Relaxed structures from a DFT study of the aqueous cleavage of the Si-N bond of Si(OH)3-NHBH2 (a cluster model of SiBN) by water; 3 further explicit waters

They can include metastable forms and fragments. Learned potentials proposed many of the starting structures.

The reactants' complex (1 B, 14 H, 1 N, 7 O and 1 Si atoms, singlet), relaxed in B3LYP-D4 in a continuum of water:
24
pbc="F F F"
B -1.456 1.636 -3.51
N -0.558 0.666 -3.038
Si -0.341 0.136 -1.409
O -1.585 -0.807 -0.945
O 1.098 -0.629 -1.388
O -0.366 1.426 -0.367
O -1.151 -1.809 1.519
O 1.993 -0.066 2.783
O -0.573 0.816 2.332
O 1.588 -1.972 0.901
H -2.159 2.229 -2.725
H -1.52 1.875 -4.693
H 0.01 0.185 -3.738
H -1.517 -1.225 -0.041
H 1.343 -1.147 -0.576
H 0.3 2.12 -0.489
H 1.862 -1.316 1.595
H -0.217 -2.075 1.372
H 1.101 0.35 2.692
H 2.622 0.628 2.534
H -1.071 -0.944 1.978
H -1.061 1.465 2.86
H -0.569 1.158 1.408
H 2.226 -2.7 0.946

The products' complex (1 B, 14 H, 1 N, 7 O and 1 Si atoms, singlet), relaxed in B3LYP-D4 in a continuum of water:
24
pbc="F F F"
B -2.713 -1.252 0.046
N -1.956 -1.432 -1.106
Si 1.093 0.574 1.845
O 2.163 1.387 0.924
O 1.091 -1.033 1.599
O -0.383 1.244 1.513
O 1.488 0.737 3.423
O -0.997 1.631 -1.215
O 1.115 -1.666 -1.022
O 1.584 0.963 -1.7
H -3.915 -1.137 -0.041
H -2.162 -1.206 1.121
H -2.373 -1.519 -2.03
H 2.056 1.32 -0.059
H 1.102 -1.347 0.655
H -1.169 0.772 1.832
H 1.407 1.608 3.839
H 2.016 1.374 -2.464
H -0.944 -1.577 -1.103
H -1.474 0.798 -1.379
H 1.771 -2.318 -1.312
H -0.835 1.608 -0.247
H 0.643 1.28 -1.696
H 1.392 -0.807 -1.421

An intermediate (1 B, 14 H, 1 N, 7 O and 1 Si atoms, singlet), relaxed in B3LYP-D4 in a continuum of water:
24
pbc="F F F"
B -2.671 -0.623 1.361
N -1.963 -0.964 0.22
Si -0.8 -0.047 -0.902
O 0.388 0.74 -1.965
O -0.628 1.237 0.223
O -1.96 0.093 -2.122
O 0.269 -1.373 -0.789
O 2.783 1.368 -1.038
O 1.732 1.195 1.261
O 1.643 -1.361 1.584
H -3.411 -1.415 1.908
H -2.57 0.488 1.852
H -2.119 -1.922 -0.097
H 0.037 1.521 -2.415
H -1.261 1.176 0.961
H -2.836 -0.21 -1.844
H 1.09 -1.508 0.775
H 1.016 -1.3 -1.401
H 1.912 1.109 -1.473
H 3.408 0.658 -1.251
H 2.296 1.283 0.392
H 0.772 1.309 0.914
H 1.773 0.202 1.516
H 1.099 -1.659 2.33
